Relaxed structures from a DFT study of the asymmetric 51.7° grain boundary (6 -8 5)/(2 0 -1) (Σ25) in fcc Rh

They can include metastable forms and reference structures, such as a clean host or a free molecule. Learned potentials proposed many of the starting structures, and made any amorphous part.

A form of the boundary (Rh172), relaxed in r2SCAN:
172
Lattice="7.1103 0 0.003 1.0158 11.3565 0.0124 2.8641 -1.5428 29.8606" pbc="T T T"
Rh 0 0 0
Rh 3.544 10.486 0.182
Rh 6.096 9.637 0.388
Rh 1.526 8.749 0.563
Rh 4.061 7.903 0.731
Rh 6.591 7.043 0.864
Rh 2.035 6.181 1.054
Rh 4.567 5.31 1.177
Rh 7.109 4.462 1.323
Rh 2.555 3.591 1.498
Rh 5.096 2.732 1.659
Rh 0.508 1.871 1.815
Rh 3.056 1.003 1.983
Rh 5.594 0.143 2.212
Rh 2.026 10.625 2.388
Rh 4.55 9.771 2.57
Rh 7.113 8.899 2.766
Rh 2.538 8.052 3.01
Rh 5.067 7.158 3.079
Rh 7.605 6.344 3.222
Rh 3.06 5.455 3.421
Rh 5.606 4.583 3.577
Rh 1.003 3.727 3.654
Rh 3.614 2.868 3.854
Rh 6.111 2.027 4.039
Rh 1.54 1.14 4.155
Rh 4.062 0.276 4.382
Rh 7.626 10.769 4.619
Rh 5.577 8.998 4.883
Rh 3.03 9.908 4.858
Rh 8.133 8.22 5.343
Rh 3.558 7.322 5.399
Rh 1.368 5.531 5.468
Rh 6.103 6.428 5.485
Rh 4.13 4.671 5.786
Rh 2.069 3.031 5.895
Rh 7.19 1.468 6.296
Rh 4.61 2.168 6.332
Rh 2.541 0.555 6.526
Rh 6.681 4.054 6.747
Rh 5.944 10.821 6.664
Rh 8.59 10.269 7.139
Rh 5.456 8.15 7.317
Rh 2.556 5.91 7.488
Rh 8.036 7.891 8.05
Rh 5.053 5.643 8.091
Rh 3.958 10.08 8.202
Rh 1.899 3.416 8.255
Rh 5.946 1.063 8.358
Rh 1.41 0.859 8.917
Rh 4.482 3.127 8.877
Rh 7.527 5.404 8.93
Rh 3.489 7.677 9.01
Rh 6.528 9.915 9.011
Rh 3.912 0.599 9.835
Rh 7.022 2.896 9.829
Rh 6.051 7.429 9.819
Rh 1.927 9.681 9.812
Rh 3.011 5.143 9.873
Rh 6.523 0.364 10.735
Rh 2.469 2.634 10.676
Rh 5.519 4.92 10.661
Rh 8.557 7.195 10.665
Rh 4.486 9.466 10.716
Rh 1.924 0.144 11.524
Rh 4.987 2.424 11.489
Rh 8.057 4.712 11.519
Rh 3.998 6.967 11.535
Rh 7.027 9.228 11.557
Rh 4.484 -0.07 12.389
Rh 7.539 2.197 12.376
Rh 3.482 4.454 12.4
Rh 6.523 6.732 12.384
Rh 2.456 9.008 12.384
Rh 2.963 1.968 13.24
Rh 6.016 4.241 13.218
Rh 1.954 6.512 13.233
Rh 4.997 8.778 13.25
Rh 7.023 -0.311 13.26
Rh 2.449 -0.524 14.064
Rh 5.5 1.751 14.058
Rh 8.547 4.017 14.071
Rh 4.486 6.283 14.078
Rh 7.537 8.552 14.089
Rh 4.993 -0.756 14.931
Rh 8.036 1.521 14.922
Rh 3.98 3.788 14.938
Rh 7.022 6.057 14.923
Rh 2.967 8.324 14.939
Rh 3.465 1.294 15.772
Rh 6.517 3.562 15.783
Rh 2.455 5.829 15.79
Rh 5.503 8.094 15.803
Rh 8.554 10.369 15.797
Rh 6.005 1.067 16.611
Rh 9.049 3.333 16.628
Rh 4.987 5.604 16.643
Rh 8.04 7.878 16.621
Rh 3.979 10.157 16.601
Rh 8.547 0.837 17.477
Rh 4.48 3.113 17.477
Rh 7.521 5.391 17.461
Rh 3.464 7.648 17.485
Rh 6.519 9.916 17.472
Rh 3.975 0.617 18.304
Rh 7.005 2.879 18.326
Rh 2.945 5.133 18.342
Rh 9.078 9.701 18.337
Rh 6.015 7.421 18.372
Rh 6.517 0.379 19.145
Rh 4.48 9.481 19.126
Rh 2.446 2.65 19.197
Rh 5.484 4.925 19.201
Rh 8.533 7.211 19.185
Rh 9.076 0.164 20.049
Rh 4.952 2.416 20.042
Rh 7.992 4.703 19.988
Rh 3.981 6.949 20.032
Rh 7.09 9.246 20.026
Rh 4.475 -0.07 20.85
Rh 7.514 2.168 20.851
Rh 3.476 4.441 20.931
Rh 9.592 8.986 20.944
Rh 6.521 6.718 20.984
Rh 5.057 8.782 21.503
Rh 9.104 6.429 21.606
Rh 7.045 -0.235 21.659
Rh 2.966 1.955 21.811
Rh 5.95 4.202 21.77
Rh 8.446 3.935 22.373
Rh 5.547 1.695 22.544
Rh 2.412 -0.423 22.722
Rh 4.322 5.791 23.114
Rh 5.059 -0.976 23.197
Rh 8.462 9.29 23.335
Rh 6.393 7.677 23.529
Rh 3.812 8.377 23.566
Rh 8.934 6.814 23.966
Rh 6.873 5.174 24.075
Rh 4.9 3.417 24.376
Rh 9.635 4.314 24.393
Rh 2.869 1.626 24.518
Rh 7.445 2.523 24.462
Rh 7.972 -0.063 25.004
Rh 5.426 0.848 24.979
Rh 3.377 -0.924 25.242
Rh 6.941 9.57 25.479
Rh 9.463 8.705 25.707
Rh 4.891 7.818 25.822
Rh 7.388 6.977 26.007
Rh 10 6.118 26.207
Rh 5.397 5.262 26.284
Rh 7.943 4.39 26.44
Rh 3.397 3.501 26.639
Rh 5.936 2.687 26.782
Rh 8.464 1.793 26.851
Rh 3.889 0.946 27.095
Rh 6.453 0.074 27.291
Rh 8.977 -0.78 27.473
Rh 5.409 9.703 27.649
Rh 7.946 8.843 27.878
Rh 10.495 7.974 28.046
Rh 5.907 7.113 28.202
Rh 8.448 6.254 28.363
Rh 3.894 5.383 28.538
Rh 6.435 4.535 28.685
Rh 8.968 3.665 28.807
Rh 4.411 2.802 28.997
Rh 6.942 1.942 29.13
Rh 9.477 1.096 29.298
Rh 4.906 0.208 29.473
Rh 7.458 -0.64 29.679
